Relaxed crystal structures

Tc (P63/mmc), relaxed in PBE:
{"group": "P6_3/mmc", "cell": {"a": 2.752, "c": 4.402}, "sites": [["Tc", "2c", "1/3", "2/3", 0.25]]}

ThTc2 (P63/mmc), relaxed in PBE:
{"group": "P6_3/mmc", "cell": {"a": 5.262, "c": 9.747}, "sites": [["Th", "4f", "1/3", "2/3", 0.0639], ["Tc", "2a", 0, 0, 0], ["Tc", "6h", 0.8306, 0.6612, 0.25]]}

YTc2 (P63/mmc), relaxed in PBE:
{"group": "P6_3/mmc", "cell": {"a": 5.383, "c": 8.854}, "sites": [["Y", "4f", "1/3", "2/3", 0.0628], ["Tc", "2a", 0, 0, 0], ["Tc", "6h", 0.829, 0.658, 0.25]]}

LaThTc4 (P-3m1), relaxed in PBE:
{"group": "P-3m1", "cell": {"a": 5.279, "c": 9.725}, "sites": [["La", "2d", "1/3", "2/3", 0.0601], ["Th", "2d", "1/3", "2/3", 0.4338], ["Tc", "1a", 0, 0, 0], ["Tc", "1b", 0, 0, 0.5], ["Tc", "6i", 0.8307, 0.6614, 0.252]]}

LaTc3B2 (P6/mmm), relaxed in PBE:
{"group": "P6/mmm", "cell": {"a": 5.614, "c": 3.139}, "sites": [["La", "1a", 0, 0, 0], ["B", "2c", "1/3", "2/3", 0], ["Tc", "3g", 0.5, 0, 0.5]]}

LaTc4Si2 (Cmmm), relaxed in PBE:
{"group": "Cmmm", "cell": {"a": 4.169, "b": 13.963, "c": 4.158}, "sites": [["La", "2a", 0, 0, 0], ["Si", "4j", 0, 0.4083, 0.5], ["Tc", "4i", 0, 0.3023, 0], ["Tc", "4j", 0, 0.1941, 0.5]]}

BaTc4Si2 (Cmmm), relaxed in PBE:
{"group": "Cmmm", "cell": {"a": 4.215, "b": 15.177, "c": 4.199}, "sites": [["Ba", "2a", 0, 0, 0], ["Si", "4j", 0, 0.3878, 0.5], ["Tc", "4i", 0, 0.2969, 0], ["Tc", "4j", 0, 0.1967, 0.5]]}

AcTc4Si2 (Cmmm), relaxed in PBE:
{"group": "Cmmm", "cell": {"a": 4.213, "b": 14.182, "c": 4.202}, "sites": [["Ac", "2a", 0, 0, 0], ["Si", "4j", 0, 0.4041, 0.5], ["Tc", "4i", 0, 0.3008, 0], ["Tc", "4j", 0, 0.1962, 0.5]]}

ThTc2 (R-3m), relaxed in PBE:
{"group": "R-3m", "cell": {"a": 5.269, "c": 14.634}, "sites": [["Th", "6c", 0, 0, 0.376], ["Tc", "3a", 0, 0, 0], ["Tc", "9d", 0.5, 0, 0.5]]}

LaThTc3Os (P-3m1), relaxed in PBE:
{"group": "P-3m1", "cell": {"a": 5.281, "c": 9.683}, "sites": [["La", "2d", "1/3", "2/3", 0.0586], ["Th", "2d", "1/3", "2/3", 0.4344], ["Os", "1a", 0, 0, 0], ["Os", "1b", 0, 0, 0.5], ["Tc", "6i", 0.831, 0.662, 0.2521]]}

LaThTc3Os (C2/m), relaxed in PBE:
{"group": "C2/m", "cell": {"a": 10.137, "b": 5.122, "c": 9.017, "beta": 90.36}, "sites": [["La", "4i", 0.3357, 0, 0.0599], ["Th", "4i", 0.3357, 0, 0.4313], ["Tc", "2a", 0, 0, 0], ["Tc", "2c", 0, 0, 0.5], ["Os", "4i", 0.8276, 0, 0.2559], ["Tc", "8j", 0.0827, 0.7443, 0.2523]]}

La2Th4Tc9Os3 (R-3m), relaxed in PBE:
{"group": "R-3m", "cell": {"a": 5.284, "c": 43.51}, "sites": [["La", "6c", 0, 0, 0.3203], ["Th", "6c", 0, 0, 0.2363], ["Th", "6c", 0, 0, 0.459], ["Os", "3a", 0, 0, 0], ["Os", "6c", 0, 0, 0.1107], ["Tc", "18h", 0.1692, 0.3384, 0.056], ["Tc", "9d", 0.5, 0, 0.5]]}

ScTc2 (P63/mmc), relaxed in PBE:
{"group": "P6_3/mmc", "cell": {"a": 5.227, "c": 8.603}, "sites": [["Sc", "4f", "1/3", "2/3", 0.0628], ["Tc", "2a", 0, 0, 0], ["Tc", "6h", 0.8279, 0.6558, 0.25]]}

ThTc (Cmcm), relaxed in PBE:
{"group": "Cmcm", "cell": {"a": 4.059, "b": 11.846, "c": 3.858}, "sites": [["Th", "4c", 0, 0.139, 0.25], ["Tc", "4c", 0, 0.419, 0.25]]}
